Relaxed structures from a DFT study of an adlayer of CH3 on Hf/N-terminated HfN(100)

They can include metastable forms and reference structures, such as a clean host or a free molecule. Learned potentials proposed many of the starting structures, and made any amorphous part.

A slab (C11H33Hf40N40), relaxed in rev-vdW-DF2 with the first 40 atoms held:
124
Lattice="10.1277 0 0 0 10.1277 0 0 0 25" pbc="T T F"
N 0.01 0 6
Hf 5.074 0 6
N 3.048 1.013 6
Hf 8.112 1.013 6
Hf 1.023 2.026 6
N 6.087 2.026 6
Hf 4.061 3.038 6
N 9.125 3.038 6
N 2.035 4.051 6
Hf 7.099 4.051 6
Hf 0.01 5.064 6
N 5.074 5.064 6
Hf 3.048 6.077 6
N 8.112 6.077 6
N 1.023 7.089 6
Hf 6.087 7.089 6
N 4.061 8.102 6
Hf 9.125 8.102 6
Hf 2.035 9.115 6
N 7.099 9.115 6
Hf 0.01 0 8.265
N 5.074 0 8.265
Hf 3.048 1.013 8.265
N 8.112 1.013 8.265
N 1.023 2.026 8.265
Hf 6.087 2.026 8.265
N 4.061 3.038 8.265
Hf 9.125 3.038 8.265
Hf 2.035 4.051 8.265
N 7.099 4.051 8.265
N 0.01 5.064 8.265
Hf 5.074 5.064 8.265
N 3.048 6.077 8.265
Hf 8.112 6.077 8.265
Hf 1.023 7.089 8.265
N 6.087 7.089 8.265
Hf 4.061 8.102 8.265
N 9.125 8.102 8.265
N 2.035 9.115 8.265
Hf 7.099 9.115 8.265
Hf 5.046 0.016 10.53
Hf 8.107 1.008 10.503
Hf 1.037 2.013 10.526
Hf 4.064 3.045 10.549
Hf 7.077 4.067 10.526
Hf 0.01 5.055 10.512
Hf 6.079 7.096 10.539
Hf 9.123 8.096 10.52
N 3.042 1.015 10.602
N 6.093 2.029 10.586
N 9.114 3.037 10.582
N 5.081 5.067 10.579
Hf 3.075 6.073 10.557
N 4.058 8.109 10.594
Hf 2.037 9.117 10.553
N 7.092 9.122 10.578
N 0.01 10.121 10.574
N 2.04 4.048 10.659
N 8.107 6.077 10.653
N 1.023 7.078 10.662
N 10.1 5.006 12.643
N 5.076 0.019 12.742
N 8.129 0.999 12.712
N 0.943 1.99 12.67
N 4.106 3.035 12.746
N 7.09 4.042 12.706
N 3.152 6.086 12.69
N 6.074 7.174 12.694
N 9.087 8.159 12.673
N 2.03 9.103 12.782
Hf 6.073 2.029 12.953
Hf 9.102 3.037 12.976
Hf 2.056 4.082 13.048
Hf 4.017 8.127 12.98
Hf 7.08 9.143 13.001
Hf 0.007 10.098 12.95
Hf 8.149 6.101 13.077
Hf 0.953 6.919 13.112
Hf 2.995 1.17 13.294
Hf 5.229 5.117 13.345
C 1.997 2.714 14.917
H 1.043 3.278 14.865
C 1.787 5.582 14.882
C 6.811 6.001 14.943
H 7.273 6.999 14.931
H 2.747 5.047 14.983
C 9.588 6.908 14.975
H 1.58 1.721 15.133
C 6.546 2 15.127
H 2.143 6.596 15.135
H 8.831 7.675 15.142
C 9.113 3.51 15.193
H 0.367 7.5 15.24
C 4.024 7.772 15.22
C 0.19 10.062 15.211
H 5.813 6.328 15.264
C 7.107 9.203 15.256
C 3.652 0.65 15.386
H 7.523 1.572 15.361
H 6.572 3.029 15.479
H 4.296 3.36 15.476
H 8.128 3.839 15.53
C 4.703 4.371 15.482
H 6.156 9.699 15.489
H 4.508 10.111 15.451
H 9.823 4.252 15.566
H 4.011 6.745 15.594
H 3.127 8.256 15.646
H 9.605 9.344 15.628
H 1.175 9.737 15.578
H 7.866 9.917 15.592
H 10.089 0.886 15.714
H 1.154 5.255 15.71
H 4.881 8.258 15.7
H 5.813 1.485 15.751
H 9.309 2.579 15.752
H 2.514 3.05 15.819
H 7.238 5.439 15.78
H 9.515 6.153 15.764
H 3.909 1.561 15.942
H 2.837 0.188 15.964
H 7.162 8.358 15.954
H 5.612 4.326 16.09
H 4.033 4.99 16.099

A slab (C11H33Hf40N40), relaxed in rev-vdW-DF2 with the first 40 atoms held:
124
Lattice="10.1277 0 0 0 10.1277 0 0 0 25" pbc="T T F"
N 0.01 0 6
Hf 5.074 0 6
N 3.048 1.013 6
Hf 8.112 1.013 6
Hf 1.023 2.026 6
N 6.087 2.026 6
Hf 4.061 3.038 6
N 9.125 3.038 6
N 2.035 4.051 6
Hf 7.099 4.051 6
Hf 0.01 5.064 6
N 5.074 5.064 6
Hf 3.048 6.077 6
N 8.112 6.077 6
N 1.023 7.089 6
Hf 6.087 7.089 6
N 4.061 8.102 6
Hf 9.125 8.102 6
Hf 2.035 9.115 6
N 7.099 9.115 6
Hf 0.01 0 8.265
N 5.074 0 8.265
Hf 3.048 1.013 8.265
N 8.112 1.013 8.265
N 1.023 2.026 8.265
Hf 6.087 2.026 8.265
N 4.061 3.038 8.265
Hf 9.125 3.038 8.265
Hf 2.035 4.051 8.265
N 7.099 4.051 8.265
N 0.01 5.064 8.265
Hf 5.074 5.064 8.265
N 3.048 6.077 8.265
Hf 8.112 6.077 8.265
Hf 1.023 7.089 8.265
N 6.087 7.089 8.265
Hf 4.061 8.102 8.265
N 9.125 8.102 8.265
N 2.035 9.115 8.265
Hf 7.099 9.115 8.265
Hf 5.049 0.014 10.53
Hf 8.108 1.01 10.508
Hf 1.032 2.024 10.531
Hf 4.058 3.022 10.537
Hf 7.111 4.07 10.53
Hf 0.002 5.062 10.528
Hf 3.051 6.089 10.531
Hf 6.103 7.104 10.526
Hf 9.127 8.08 10.529
N 3.041 1.009 10.591
N 6.099 2.032 10.6
N 9.119 3.039 10.584
N 5.076 5.064 10.621
N 8.11 6.078 10.582
N 4.065 8.111 10.596
Hf 2.038 9.124 10.552
N 7.095 9.119 10.579
N 0.012 10.123 10.581
N 2.044 4.053 10.654
N 1.021 7.083 10.652
N 5.081 0.019 12.744
N 8.127 1.002 12.72
N 0.947 2.007 12.673
N 4.094 2.985 12.692
N 7.116 4.073 12.736
N 10.107 5.021 12.668
N 3.105 6.117 12.662
N 6.099 7.112 12.743
N 9.095 8.149 12.679
N 2.031 9.117 12.788
Hf 6.088 2.018 13.008
Hf 9.107 3.053 12.987
Hf 5.122 5.113 12.97
Hf 4.016 8.147 13.018
Hf 7.085 9.119 12.961
Hf 0.003 10.105 12.958
Hf 2.085 4.09 13.105
Hf 0.979 6.925 13.115
Hf 2.997 1.159 13.278
Hf 8.159 6.119 13.319
C 2.011 2.689 14.937
H 1.076 3.288 14.888
H 5.675 4.013 14.935
C 1.79 5.572 14.927
C 4.648 4.418 15.022
C 9.704 7.04 14.986
H 1.558 1.707 15.108
H 2.783 5.121 15.078
H 8.838 7.697 15.111
H 0.401 7.794 15.065
C 0.147 0.014 15.221
C 6.588 1.887 15.205
H 4.055 3.535 15.233
C 9.155 3.484 15.205
H 2.041 6.611 15.198
C 3.976 7.771 15.233
C 7.069 9.034 15.188
C 3.668 0.657 15.376
H 7.588 1.479 15.385
C 7.173 5.865 15.367
H 6.196 6.357 15.441
H 6.117 9.527 15.419
H 9.647 4.407 15.531
H 4 6.711 15.491
H 4.48 10.065 15.451
H 8.142 3.537 15.591
H 9.554 9.436 15.642
H 1.122 9.831 15.63
H 10.025 0.976 15.687
H 5.887 1.18 15.655
H 7.033 4.835 15.692
H 1.13 5.194 15.709
H 7.041 8.084 15.723
H 3.087 8.207 15.722
H 4.841 8.218 15.736
H 7.823 9.669 15.663
H 9.623 2.662 15.767
H 6.497 2.78 15.835
H 3.986 1.56 15.913
H 2.502 2.978 15.871
H 4.668 5.061 15.911
H 9.802 6.418 15.879
H 2.832 0.248 15.962
H 7.788 6.315 16.157

A slab (C11H33Hf40N40), relaxed in rev-vdW-DF2 with the first 40 atoms held:
124
Lattice="10.1277 0 0 0 10.1277 0 0 0 25" pbc="T T F"
N 0.01 0 6
Hf 5.074 0 6
N 3.048 1.013 6
Hf 8.112 1.013 6
Hf 1.023 2.026 6
N 6.087 2.026 6
Hf 4.061 3.038 6
N 9.125 3.038 6
N 2.035 4.051 6
Hf 7.099 4.051 6
Hf 0.01 5.064 6
N 5.074 5.064 6
Hf 3.048 6.077 6
N 8.112 6.077 6
N 1.023 7.089 6
Hf 6.087 7.089 6
N 4.061 8.102 6
Hf 9.125 8.102 6
Hf 2.035 9.115 6
N 7.099 9.115 6
Hf 0.01 0 8.265
N 5.074 0 8.265
Hf 3.048 1.013 8.265
N 8.112 1.013 8.265
N 1.023 2.026 8.265
Hf 6.087 2.026 8.265
N 4.061 3.038 8.265
Hf 9.125 3.038 8.265
Hf 2.035 4.051 8.265
N 7.099 4.051 8.265
N 0.01 5.064 8.265
Hf 5.074 5.064 8.265
N 3.048 6.077 8.265
Hf 8.112 6.077 8.265
Hf 1.023 7.089 8.265
N 6.087 7.089 8.265
Hf 4.061 8.102 8.265
N 9.125 8.102 8.265
N 2.035 9.115 8.265
Hf 7.099 9.115 8.265
Hf 5.065 0.004 10.512
Hf 8.119 1.009 10.512
Hf 1.043 2.043 10.528
Hf 4.062 3.046 10.533
Hf 7.11 4.041 10.524
Hf 6.069 7.098 10.52
Hf 9.126 8.095 10.531
Hf 2.014 9.101 10.532
N 0.011 0.004 10.585
N 3.048 1.009 10.582
N 6.092 2.02 10.575
N 9.133 3.032 10.589
N 2.046 4.052 10.599
Hf 0.035 5.066 10.558
Hf 3.018 6.077 10.561
N 8.109 6.075 10.649
N 1.011 7.093 10.599
N 4.049 8.105 10.596
N 7.094 9.12 10.572
N 5.072 5.067 10.667
N 5.07 0.006 12.737
N 8.115 1 12.713
N 4.104 2.972 12.688
N 7.125 3.99 12.689
N 0.03 5.008 12.709
N 2.996 6.127 12.743
N 6.057 7.156 12.663
N 9.089 8.15 12.704
N 2.011 9.131 12.731
N 1.055 2.03 12.778
Hf 0.004 0 13.012
Hf 3.052 1.011 12.968
Hf 6.112 2.024 13.04
Hf 9.189 3.049 12.98
Hf 3.994 8.091 13.032
Hf 7.071 9.126 12.981
Hf 5.137 5.089 13.063
Hf 8.044 6.063 13.067
Hf 2.2 4.111 13.276
Hf 0.857 7.062 13.271
C 3.981 4.381 14.925
C 6.561 5.736 14.91
C 9.317 6.274 14.946
H 5.032 4.04 14.994
H 8.82 5.304 15.131
C 3.153 0.865 15.196
C 8.902 2.76 15.179
H 3.503 3.437 15.207
H 0.212 5.999 15.209
H 5.54 6.006 15.2
H 7.063 6.677 15.179
C 4.482 7.928 15.21
C 7.176 9.303 15.209
C 0.007 9.937 15.219
C 5.998 2.188 15.278
C 1.64 7.511 15.334
H 8.217 1.931 15.356
C 1.395 4.112 15.401
H 5.536 7.865 15.439
H 2.298 8.37 15.423
H 4.169 0.63 15.525
H 2.548 10.12 15.459
H 7.857 10.111 15.484
H 9.541 0.636 15.619
H 9.865 2.459 15.601
H 0.34 4.262 15.58
H 6.892 4.96 15.61
H 9.641 9.021 15.555
H 6.192 9.579 15.604
H 4.992 2.223 15.69
H 1.605 3.079 15.731
H 6.525 3.067 15.668
H 3.831 5.096 15.742
H 2.188 6.636 15.707
H 8.978 6.987 15.707
H 3.993 7.076 15.696
H 4.112 8.817 15.739
H 0.963 9.994 15.739
H 6.482 1.33 15.758
H 2.782 1.678 15.836
H 8.536 3.589 15.804
H 7.514 8.43 15.79
H 0.829 7.685 16.048
H 1.931 4.758 16.106

A slab (C13H39Hf40N40), relaxed in rev-vdW-DF2 with the first 40 atoms held:
132
Lattice="10.1277 0 0 0 10.1277 0 0 0 25" pbc="T T F"
N 0.01 0 6
Hf 5.074 0 6
N 3.048 1.013 6
Hf 8.112 1.013 6
Hf 1.023 2.026 6
N 6.087 2.026 6
Hf 4.061 3.038 6
N 9.125 3.038 6
N 2.035 4.051 6
Hf 7.099 4.051 6
Hf 0.01 5.064 6
N 5.074 5.064 6
Hf 3.048 6.077 6
N 8.112 6.077 6
N 1.023 7.089 6
Hf 6.087 7.089 6
N 4.061 8.102 6
Hf 9.125 8.102 6
Hf 2.035 9.115 6
N 7.099 9.115 6
Hf 0.01 0 8.265
N 5.074 0 8.265
Hf 3.048 1.013 8.265
N 8.112 1.013 8.265
N 1.023 2.026 8.265
Hf 6.087 2.026 8.265
N 4.061 3.038 8.265
Hf 9.125 3.038 8.265
Hf 2.035 4.051 8.265
N 7.099 4.051 8.265
N 0.01 5.064 8.265
Hf 5.074 5.064 8.265
N 3.048 6.077 8.265
Hf 8.112 6.077 8.265
Hf 1.023 7.089 8.265
N 6.087 7.089 8.265
Hf 4.061 8.102 8.265
N 9.125 8.102 8.265
N 2.035 9.115 8.265
Hf 7.099 9.115 8.265
Hf 5.099 0.021 10.523
Hf 8.098 1.021 10.529
N 6.086 2.017 10.524
Hf 1.028 2.058 10.55
Hf 4.08 3.034 10.525
Hf 7.082 4.028 10.546
Hf 0.007 5.064 10.524
Hf 3.037 6.056 10.521
Hf 6.094 7.083 10.504
Hf 9.125 8.101 10.533
Hf 2.04 9.124 10.476
N 0.018 0.012 10.617
N 3.054 1.023 10.588
N 9.12 3.044 10.65
N 2.043 4.05 10.597
N 8.102 6.072 10.644
N 1.028 7.097 10.583
N 4.059 8.104 10.608
N 7.101 9.112 10.629
N 5.059 5.057 10.664
N 6.019 7.135 12.637
N 8.134 0.954 12.68
N 4.108 2.991 12.732
N 7.023 3.953 12.677
N 0.1 5.093 12.687
N 3.023 6.142 12.69
N 9.193 8.123 12.693
N 1.947 9.175 12.681
N 5.054 10.115 12.693
N 1.047 2.03 12.778
Hf 3.165 1.097 12.902
Hf 0.964 6.998 12.921
Hf 10.073 0.1 13.001
Hf 9.033 3.203 13.044
Hf 5.037 4.991 13.038
Hf 4.155 8.04 12.959
Hf 7.115 9.081 13.048
Hf 7.953 6.09 13.205
Hf 2.091 4.031 13.331
Hf 6.273 1.943 13.609
C 2.342 9.049 14.076
H 2.519 7.992 14.415
H 3.27 9.626 14.369
H 9.391 1.897 14.709
H 1.619 9.391 14.825
C 8.337 2.207 14.942
H 9.791 4.158 14.922
C 8.858 4.737 14.853
C 3.545 4.906 14.927
C 6.385 5.62 14.857
H 5.606 6.382 14.903
C 7.819 7.834 14.925
H 5.864 9.101 14.868
H 5.955 4.602 14.979
H 9.33 5.723 14.968
H 4.043 5.872 14.984
H 8.35 8.802 14.978
C 6.333 10.098 14.982
H 7.908 1.225 15.12
H 2.524 5.283 15.111
H 5.42 0.543 15.182
C 3.333 1.282 15.185
H 8.651 7.183 15.207
C 0.984 6.845 15.285
H 2.264 1.225 15.43
C 10.055 10.066 15.391
H 3.683 2.252 15.515
C 1.36 3.431 15.499
C 4.361 7.938 15.493
H 0.665 2.594 15.632
H 0.138 7.443 15.649
H 0.83 5.854 15.713
H 0.559 0.738 15.818
C 5.951 2.718 15.842
H 3.826 4.346 15.82
H 8.293 4.527 15.756
H 6.885 5.73 15.821
H 7.113 7.794 15.756
H 9.089 0.094 15.885
H 3.801 0.547 15.857
H 8.399 2.701 15.909
H 1.837 7.244 15.853
H 3.619 7.261 15.944
H 4.08 8.922 15.898
H 0.298 9.139 15.851
H 6.893 10.059 15.926
H 2.259 3.141 16.044
H 5.292 7.697 16.022
H 4.981 3.145 16.103
H 0.961 4.246 16.119
H 6.687 3.448 16.191
H 6.069 1.855 16.515

A slab (C13H39Hf40N40), relaxed in rev-vdW-DF2 with the first 40 atoms held:
132
Lattice="10.1277 0 0 0 10.1277 0 0 0 25" pbc="T T F"
N 0.01 0 6
Hf 5.074 0 6
N 3.048 1.013 6
Hf 8.112 1.013 6
Hf 1.023 2.026 6
N 6.087 2.026 6
Hf 4.061 3.038 6
N 9.125 3.038 6
N 2.035 4.051 6
Hf 7.099 4.051 6
Hf 0.01 5.064 6
N 5.074 5.064 6
Hf 3.048 6.077 6
N 8.112 6.077 6
N 1.023 7.089 6
Hf 6.087 7.089 6
N 4.061 8.102 6
Hf 9.125 8.102 6
Hf 2.035 9.115 6
N 7.099 9.115 6
Hf 0.01 0 8.265
N 5.074 0 8.265
Hf 3.048 1.013 8.265
N 8.112 1.013 8.265
N 1.023 2.026 8.265
Hf 6.087 2.026 8.265
N 4.061 3.038 8.265
Hf 9.125 3.038 8.265
Hf 2.035 4.051 8.265
N 7.099 4.051 8.265
N 0.01 5.064 8.265
Hf 5.074 5.064 8.265
N 3.048 6.077 8.265
Hf 8.112 6.077 8.265
Hf 1.023 7.089 8.265
N 6.087 7.089 8.265
Hf 4.061 8.102 8.265
N 9.125 8.102 8.265
N 2.035 9.115 8.265
Hf 7.099 9.115 8.265
Hf 5.097 0.023 10.524
Hf 8.096 1.023 10.529
N 6.085 2.018 10.526
Hf 1.031 2.063 10.55
Hf 4.079 3.035 10.527
Hf 7.081 4.029 10.545
Hf 0.01 5.062 10.526
Hf 3.041 6.05 10.521
Hf 6.096 7.084 10.499
Hf 9.127 8.102 10.534
Hf 2.04 9.123 10.477
N 0.018 0.016 10.621
N 3.051 1.022 10.595
N 2.045 4.051 10.588
N 5.06 5.057 10.649
N 8.106 6.074 10.646
N 1.029 7.093 10.585
N 4.059 8.102 10.599
N 7.102 9.115 10.628
N 9.12 3.044 10.652
N 6.027 7.145 12.627
N 8.127 0.956 12.685
N 4.103 2.984 12.744
N 7.026 3.948 12.668
N 0.112 5.082 12.691
N 3.032 6.132 12.697
N 9.202 8.125 12.696
N 1.942 9.176 12.673
N 5.05 10.119 12.696
N 1.051 2.055 12.791
Hf 3.165 1.111 12.91
Hf 0.991 6.991 12.921
Hf 4.154 8.027 12.949
Hf 10.069 0.092 12.988
Hf 9.024 3.207 13.046
Hf 5.038 4.998 13.053
Hf 7.108 9.088 13.051
Hf 7.967 6.111 13.187
Hf 2.057 4.014 13.396
Hf 6.266 1.942 13.612
C 2.317 8.993 14.065
H 2.396 7.919 14.397
H 3.292 9.476 14.351
H 9.35 1.881 14.709
C 6.403 5.606 14.808
H 5.49 6.229 14.776
H 1.636 9.403 14.818
C 8.304 2.215 14.942
H 9.762 4.181 14.943
H 6.132 4.534 14.902
C 8.833 4.763 14.857
C 7.83 7.845 14.92
H 5.814 9.098 14.884
C 3.668 4.694 14.952
H 9.307 5.749 14.967
H 8.331 8.83 14.957
C 6.303 10.085 14.994
H 7.866 1.237 15.136
H 2.727 5.263 15.107
H 5.404 0.555 15.188
C 3.294 1.165 15.231
H 3.489 3.652 15.227
H 8.685 7.229 15.21
C 1.045 6.764 15.287
C 4.36 7.785 15.396
C 10.041 10.064 15.379
H 2.229 1.128 15.493
C 1.276 3.392 15.564
H 0.238 7.441 15.607
H 3.705 2.038 15.729
H 0.471 2.662 15.685
H 0.802 5.799 15.726
H 3.737 6.939 15.708
H 3.736 0.318 15.778
H 0.537 0.737 15.814
H 8.257 4.567 15.758
H 4.267 5.056 15.79
H 6.77 5.825 15.814
H 7.128 7.802 15.754
H 0.284 9.135 15.837
H 9.071 0.088 15.867
C 5.927 2.712 15.868
H 8.369 2.72 15.903
H 1.913 7.113 15.867
H 5.317 7.625 15.904
H 3.921 8.648 15.927
H 6.865 10.045 15.937
H 2.112 2.95 16.11
H 4.959 3.13 16.149
H 6.658 3.447 16.221
H 1 4.244 16.201
H 6.069 1.844 16.529

A slab (C13H39Hf40N40), relaxed in rev-vdW-DF2 with the first 40 atoms held:
132
Lattice="10.1277 0 0 0 10.1277 0 0 0 25" pbc="T T F"
N 0.01 0 6
Hf 5.074 0 6
N 3.048 1.013 6
Hf 8.112 1.013 6
Hf 1.023 2.026 6
N 6.087 2.026 6
Hf 4.061 3.038 6
N 9.125 3.038 6
N 2.035 4.051 6
Hf 7.099 4.051 6
Hf 0.01 5.064 6
N 5.074 5.064 6
Hf 3.048 6.077 6
N 8.112 6.077 6
N 1.023 7.089 6
Hf 6.087 7.089 6
N 4.061 8.102 6
Hf 9.125 8.102 6
Hf 2.035 9.115 6
N 7.099 9.115 6
Hf 0.01 0 8.265
N 5.074 0 8.265
Hf 3.048 1.013 8.265
N 8.112 1.013 8.265
N 1.023 2.026 8.265
Hf 6.087 2.026 8.265
N 4.061 3.038 8.265
Hf 9.125 3.038 8.265
Hf 2.035 4.051 8.265
N 7.099 4.051 8.265
N 0.01 5.064 8.265
Hf 5.074 5.064 8.265
N 3.048 6.077 8.265
Hf 8.112 6.077 8.265
Hf 1.023 7.089 8.265
N 6.087 7.089 8.265
Hf 4.061 8.102 8.265
N 9.125 8.102 8.265
N 2.035 9.115 8.265
Hf 7.099 9.115 8.265
Hf 5.09 0.037 10.547
Hf 1.005 2.025 10.509
N 6.08 2.029 10.528
Hf 4.088 3.019 10.519
Hf 7.082 4.027 10.51
Hf 10.124 5.07 10.491
Hf 3.051 6.056 10.49
Hf 6.076 7.1 10.494
Hf 9.139 8.119 10.48
Hf 2.06 9.121 10.492
N 0.006 0.011 10.588
N 3.045 1.013 10.603
Hf 8.07 1.034 10.556
N 2.024 4.043 10.625
N 5.076 5.064 10.592
N 8.11 6.1 10.633
N 1.037 7.092 10.582
N 4.06 8.097 10.626
N 9.106 3.04 10.656
N 7.106 9.109 10.658
N 0.039 5.117 12.646
N 0.981 2.022 12.739
N 7.085 4.119 12.652
N 6.023 7.079 12.696
N 9.213 8.143 12.657
N 2.047 9.133 12.734
N 8.147 0.962 12.758
N 3.876 3.135 12.762
N 3.029 6.09 12.76
N 5.068 10.122 12.776
Hf 3.054 0.949 12.931
Hf 5.227 5.12 12.9
Hf 0.968 7.192 12.895
Hf 0.019 0.056 12.974
Hf 8.946 3.18 13.035
Hf 1.818 3.989 12.957
Hf 8.14 6.115 13.047
Hf 4.104 8.188 13.019
Hf 7.17 8.963 13.008
Hf 6.484 1.568 14.017
C 4.403 2.887 14.093
C 3.189 5.655 14.148
H 5.405 3.352 14.337
H 4.347 1.805 14.468
H 2.562 4.79 14.58
H 4.243 5.442 14.569
H 9.431 2.161 14.937
H 3.822 3.309 14.922
C 8.954 4.909 14.87
H 2.91 6.416 14.867
C 7.895 7.659 14.886
H 6.085 8.809 14.891
H 9.64 4.06 14.976
H 9.73 5.676 14.954
H 8.421 8.613 15.026
C 8.343 2.311 15.116
H 8.722 6.985 15.097
C 6.425 9.823 15.15
C 2.927 0.598 15.194
C 5.913 5.137 15.194
C 0.992 7.174 15.213
H 6.639 4.337 15.318
C 10.107 10.124 15.262
H 5.455 0.15 15.409
H 8.092 1.275 15.419
C 1.567 3.576 15.391
C 4.22 7.965 15.355
H 2.462 9.76 15.392
H 6.426 6.059 15.457
H 1.753 7.923 15.471
H 2.235 1.364 15.557
H 0.904 2.725 15.593
H 5.08 7.336 15.623
H 0.394 0.917 15.691
H 0.088 7.541 15.707
H 7.21 7.537 15.729
H 0.63 9.343 15.653
H 8.338 4.921 15.774
H 1.27 6.264 15.761
H 9.15 9.984 15.781
H 3.781 0.66 15.88
H 1.133 4.431 15.93
H 3.393 7.536 15.936
H 4.373 8.919 15.859
H 8.258 2.917 16.018
H 2.478 3.34 15.972
H 5.163 4.984 15.995
H 6.992 9.721 16.08
C 5.947 2.151 16.326
H 4.876 2.061 16.583
H 6.248 3.146 16.672
H 6.465 1.437 16.984

A slab (C14H42Hf40N40), relaxed in rev-vdW-DF2 with the first 40 atoms held:
136
Lattice="10.1277 0 0 0 10.1277 0 0 0 25" pbc="T T F"
N 0.01 0 6
Hf 5.074 0 6
N 3.048 1.013 6
Hf 8.112 1.013 6
Hf 1.023 2.026 6
N 6.087 2.026 6
Hf 4.061 3.038 6
N 9.125 3.038 6
N 2.035 4.051 6
Hf 7.099 4.051 6
Hf 0.01 5.064 6
N 5.074 5.064 6
Hf 3.048 6.077 6
N 8.112 6.077 6
N 1.023 7.089 6
Hf 6.087 7.089 6
N 4.061 8.102 6
Hf 9.125 8.102 6
Hf 2.035 9.115 6
N 7.099 9.115 6
Hf 0.01 0 8.265
N 5.074 0 8.265
Hf 3.048 1.013 8.265
N 8.112 1.013 8.265
N 1.023 2.026 8.265
Hf 6.087 2.026 8.265
N 4.061 3.038 8.265
Hf 9.125 3.038 8.265
Hf 2.035 4.051 8.265
N 7.099 4.051 8.265
N 0.01 5.064 8.265
Hf 5.074 5.064 8.265
N 3.048 6.077 8.265
Hf 8.112 6.077 8.265
Hf 1.023 7.089 8.265
N 6.087 7.089 8.265
Hf 4.061 8.102 8.265
N 9.125 8.102 8.265
N 2.035 9.115 8.265
Hf 7.099 9.115 8.265
Hf 8.126 1.014 10.458
Hf 7.128 4.05 10.489
Hf 0.011 5.071 10.475
N 8.113 6.083 10.541
Hf 6.078 7.086 10.49
N 4.055 8.103 10.49
Hf 9.134 8.096 10.502
Hf 2.03 9.127 10.525
Hf 5.041 10.086 10.52
N 10.113 0.021 10.558
Hf 1.038 2.037 10.601
N 6.072 2.019 10.63
Hf 4.007 3.032 10.56
N 9.136 3.028 10.588
N 2.03 4.076 10.565
N 5.082 5.058 10.577
Hf 3.058 6.113 10.57
N 1.031 7.091 10.588
N 7.103 9.116 10.552
N 3.051 0.994 10.664
N 8.195 0.994 12.738
N 7.155 4.006 12.709
N 9.822 5.169 12.666
N 6.158 7.1 12.659
Hf 7.1 9.03 12.73
N 1.794 9.198 12.7
N 5.152 10.057 12.72
N 1.015 1.974 12.821
N 4.088 2.93 12.797
Hf 5.228 5.075 12.764
N 9.118 8.138 12.808
Hf 9.118 3.091 12.859
H 1.697 4.784 12.86
N 3.302 6.469 12.868
Hf 0.957 7.31 12.851
Hf 3.099 0.686 12.997
Hf 6.009 2.066 12.952
Hf 10.124 0.019 13.357
Hf 7.962 6.055 13.427
C 0.811 4.963 13.528
Hf 2.461 3.285 14.045
Hf 4.588 8.003 14.019
C 7.804 0.936 14.157
C 3.398 5.856 14.159
H 0.551 4.208 14.336
H 4.009 4.894 14.327
H 1.002 5.84 14.25
H 6.888 0.337 14.391
H 7.593 1.93 14.607
H 2.491 5.556 14.7
H 8.588 0.53 14.848
H 7.843 8.504 14.814
H 5.53 4.374 14.93
C 6.255 5.209 14.923
H 1.772 0.498 14.972
H 4.059 0.816 14.993
H 3.822 6.471 15.065
C 1.394 7.475 15.112
C 6.767 8.475 15.085
C 3.908 9.859 15.082
H 7.158 4.652 15.188
H 2.165 8.243 15.23
C 2.057 1.524 15.27
C 5.629 2.23 15.343
C 9.204 3.211 15.268
H 0.463 7.929 15.429
H 4.944 9.619 15.378
H 1.093 2.02 15.48
H 9.44 2.21 15.643
C 8.819 6.265 15.564
H 6.694 7.511 15.589
H 4.662 2.611 15.72
H 8.221 3.438 15.708
H 9.785 5.771 15.728
H 6.372 2.883 15.826
H 9.878 3.863 15.846
H 6.001 5.822 15.788
C 9.931 9.903 15.769
H 5.773 1.264 15.855
H 1.59 6.712 15.879
H 8.983 7.303 15.867
H 6.696 9.225 15.89
H 3.302 9.697 15.977
H 9.186 9.146 16.067
H 2.591 1.429 16.217
H 0.742 9.599 16.244
H 9.633 0.68 16.329
C 2.637 4.048 16.266
H 8.16 5.851 16.342
C 4.404 7.508 16.426
H 3.548 4.632 16.492
H 1.798 4.719 16.541
H 4.687 6.52 16.825
H 3.382 7.688 16.79
H 5.05 8.234 16.939
H 2.613 3.249 17.021
